Relaxed structures: I4mm BaSrTi2O6(100) [perovskite (110)] on P42/mnm ZnF2(100)

1 cell of BaSrTi2O6(100) on 3 of ZnF2(100), with [010] along [01-1]; the film is strained by +2.7% and −3.1% in the plane and +0.9% along its normal. The learned potential PET-MAD placed the film on the substrate, for up to three pairs of terminations. DFT then relaxed up to 6 Å on each side of the interface, with the rest of the substrate held and the rest of the film rigid, and the same atoms of each slab alone.

The interface (7 Ba, 48 F, 42 O, 7 Sr, 14 Ti and 24 Zn atoms), relaxed in r2SCAN+rVV10:
142
Lattice="3.132 4.683 0 -6.264 4.683 0 0 0 51.84" pbc="T T F"
F -0.003 1.724 6.787
F -3.135 6.407 6.787
F -0.003 6.407 6.787
Zn -1.568 2.306 7.76
Zn -4.7 6.989 7.76
Zn -1.568 6.989 7.76
F -3.133 3.37 8.637
F -0.001 3.37 8.637
F -3.133 8.053 8.637
F -4.697 5.656 9.251
F -1.565 5.656 9.251
F 1.568 5.656 9.251
Zn 0.001 0.006 10.135
Zn -3.131 4.689 10.135
Zn 0.001 4.689 10.135
F -4.696 3.748 11.039
F -1.564 3.747 11.039
F 1.568 3.747 11.039
F 0 1.41 11.573
F -3.132 6.093 11.573
F 0 6.093 11.573
Zn -1.566 2.341 12.48
Zn 1.566 2.341 12.48
Zn -1.566 7.024 12.48
F -3.132 3.265 13.403
F 0 3.265 13.403
F -3.132 7.948 13.403
F -4.698 5.606 13.898
F -1.566 5.606 13.898
F 1.566 5.606 13.898
Zn 0 0 14.821
Zn -3.132 4.683 14.821
Zn 0 4.683 14.821
F -4.698 3.76 15.745
F -1.566 3.759 15.745
F 1.566 3.759 15.745
F 0 1.418 16.239
F -3.132 6.101 16.239
F 0 6.101 16.239
Zn -1.566 2.341 17.163
Zn 1.566 2.341 17.163
Zn -1.566 7.024 17.163
F -3.132 3.265 18.086
F 0 3.265 18.086
F -3.132 7.948 18.086
F -4.698 5.606 18.581
F -1.566 5.606 18.581
F 1.566 5.606 18.581
Zn 0 0 19.504
Zn -3.132 4.683 19.504
Zn 0 4.683 19.504
F -1.549 3.708 20.387
F -4.697 3.759 20.406
F 1.55 3.757 20.394
F -3.117 6.123 20.903
F 0.011 1.417 20.97
F -0.024 6.023 20.982
Zn -1.551 2.278 21.822
Zn 1.572 2.39 21.835
Zn -1.604 7.069 21.887
F -3.055 3.261 22.591
F -3.209 8.144 22.597
F -0.024 3.269 22.917
F -1.673 5.565 23.248
F -4.577 5.714 23.251
F 1.564 5.594 23.409
Zn -3.17 4.589 24.088
Zn -6.184 4.737 24.208
Zn -0.071 4.734 24.194
F -1.569 8.105 24.477
F -2.215 3.53 25.449
F 2.072 3.506 25.574
O 0.568 1.034 25.797
O -0.449 5.505 25.827
O -3.1 5.686 26.909
Ti 1.403 2.108 26.989
Ba -1.59 8 26.989
Ti -1.509 4.642 27.099
O -0.068 3.229 27.203
Sr 1.579 5.694 27.173
O -2.426 3.285 28.383
O -3.868 8.095 28.409
O -0.855 5.648 28.495
O -5.357 5.674 28.497
O 1.588 5.691 29.819
Ti -3.127 9.251 29.83
Ba 0.023 3.37 29.865
Sr -3.149 5.794 29.851
Ti 0.017 6.98 29.862
O -1.58 7.967 29.879
O -2.346 3.329 31.22
O -5.475 5.656 31.248
O -0.744 5.66 31.287
O -3.916 8.012 31.256
O -3.12 5.656 32.648
O -0.017 3.273 32.652
Ti -1.538 4.646 32.657
Sr 1.583 5.781 32.659
Ti -4.673 6.985 32.657
Ba -1.55 8.084 32.656
O -0.772 5.652 34.036
O -3.917 7.992 34.042
O -2.349 3.31 34.074
O -5.465 5.652 34.081
Ba 0.016 3.401 35.469
O 1.578 5.656 35.462
Sr -3.115 5.782 35.472
Ti 0.025 6.985 35.471
O -1.583 7.956 35.465
Ti -3.104 9.329 35.471
O -5.47 5.652 36.849
O -2.351 3.309 36.856
O -0.767 5.652 36.894
O -3.915 7.993 36.887
O -0.017 3.273 38.279
Ti -1.538 4.646 38.285
O -3.12 5.656 38.276
Sr 1.583 5.781 38.286
Ti -4.673 6.985 38.285
Ba -1.55 8.084 38.283
O -2.349 3.31 39.701
O -5.465 5.652 39.708
O -0.772 5.652 39.663
O -3.917 7.992 39.669
Ba 0.01 3.394 41.049
O 1.592 5.689 41.117
Sr -3.13 5.761 41.08
Ti -0.042 6.919 41.092
O -1.582 7.958 41.062
Ti -3.081 9.322 41.116
O -3.894 7.928 42.343
O -2.378 3.521 42.351
O -5.5 5.546 42.584
O -0.664 5.825 42.656
O -0.009 3.287 43.777
Ti -1.689 4.345 43.822
Sr 1.594 5.77 43.831
Ti -4.54 7.155 43.841
O -3.116 5.735 44.006
Ba -1.542 8.054 44.082
O -2.306 3.225 45.023
O 2.344 3.636 44.994

The strained slab of I4mm BaSrTi2O6(100) [perovskite (110)] alone (7 Ba, 42 O, 7 Sr and 14 Ti atoms), relaxed in r2SCAN+rVV10:
70
Lattice="3.132 4.683 0 -6.264 4.683 0 0 0 33.6" pbc="T T F"
O 0.619 0.98 7.269
O -0.556 5.817 7.283
Ba -1.563 8.072 8.185
O -3.111 5.72 8.331
O 0.001 3.373 8.382
Ti -1.379 4.781 8.418
Ti -4.833 6.682 8.431
Sr 1.592 5.716 8.463
O -2.425 3.204 9.626
O -3.82 8.217 9.615
O -0.866 5.626 9.94
O -5.357 5.779 9.93
Ti 0.024 6.999 11.134
Ba 0.011 3.383 11.178
O 1.587 5.691 11.164
Sr -3.117 5.754 11.216
O -1.572 8.01 11.153
Ti -3.147 9.235 11.172
O -2.344 3.377 12.5
O -3.916 7.983 12.529
O -5.492 5.644 12.599
O -0.739 5.686 12.637
O -0.019 3.272 13.965
Ti -1.54 4.646 13.97
O -3.122 5.655 13.962
Sr 1.581 5.781 13.972
Ti -4.675 6.984 13.971
Ba -1.552 8.083 13.969
O -0.774 5.651 15.349
O -2.351 3.309 15.387
O -5.467 5.651 15.394
O -3.919 7.991 15.355
Ba 0.014 3.4 16.782
O 1.576 5.655 16.775
Sr -3.117 5.781 16.785
Ti 0.023 6.984 16.784
O -1.585 7.955 16.779
Ti -3.106 9.329 16.784
O -2.353 3.308 18.169
O -5.472 5.651 18.163
O -0.769 5.651 18.207
O -3.917 7.992 18.201
O -0.019 3.272 19.592
Ti -1.54 4.646 19.598
O -3.122 5.655 19.589
Sr 1.581 5.781 19.599
Ti -4.675 6.984 19.598
Ba -1.552 8.083 19.596
O -2.351 3.309 21.014
O -5.467 5.651 21.021
O -0.774 5.651 20.976
O -3.919 7.991 20.982
Ba 0.008 3.393 22.362
O 1.59 5.689 22.431
Sr -3.132 5.76 22.393
Ti -0.045 6.918 22.405
O -1.584 7.958 22.375
Ti -3.083 9.322 22.429
O -2.38 3.52 23.664
O -3.896 7.927 23.657
O -5.502 5.545 23.897
O -0.666 5.825 23.969
O -0.012 3.287 25.09
Ti -1.691 4.344 25.135
Sr 1.592 5.769 25.144
Ti -4.542 7.155 25.154
O -3.118 5.734 25.319
Ba -1.544 8.053 25.395
O -2.308 3.224 26.336
O 2.342 3.636 26.307
